Relaxed structures: Ag3In with Cu on 3 of 15 Ag sites

The cell and atoms relaxed within their starting symmetry. The learned potential PET-MAD chose the sites of any additives.

The crystal (Ag12Cu3In5), relaxed in r2SCAN:
{"group": "Cm", "cell": {"a": 16.188, "b": 6.006, "c": 7.293, "beta": 99.3}, "sites": [["Ag", "2a", 0.0961, 0, 0.4244], ["Ag", "2a", 0.1966, 0.5, 0.7962], ["Ag", "2a", 0.3171, 0, 0.1715], ["Ag", "2a", 0.4914, 0, 0.0484], ["Ag", "4b", 0.0399, 0.2463, 0.7328], ["Ag", "4b", 0.1531, 0.2508, 0.1119], ["Ag", "4b", 0.2501, 0.2558, 0.4812], ["Ag", "4b", 0.3544, 0.2578, 0.8518], ["Cu", "2a", 0.4003, 0.5, 0.5665], ["Cu", "4b", 0.4522, 0.275, 0.3212], ["In", "2a", 0.0898, 0.5, 0.4201], ["In", "2a", 0.2, 0, 0.7985], ["In", "2a", 0.311, 0.5, 0.1782], ["In", "2a", 0.4008, 0, 0.5603], ["In", "2a", 0.4974, 0.5, 0.038]]}
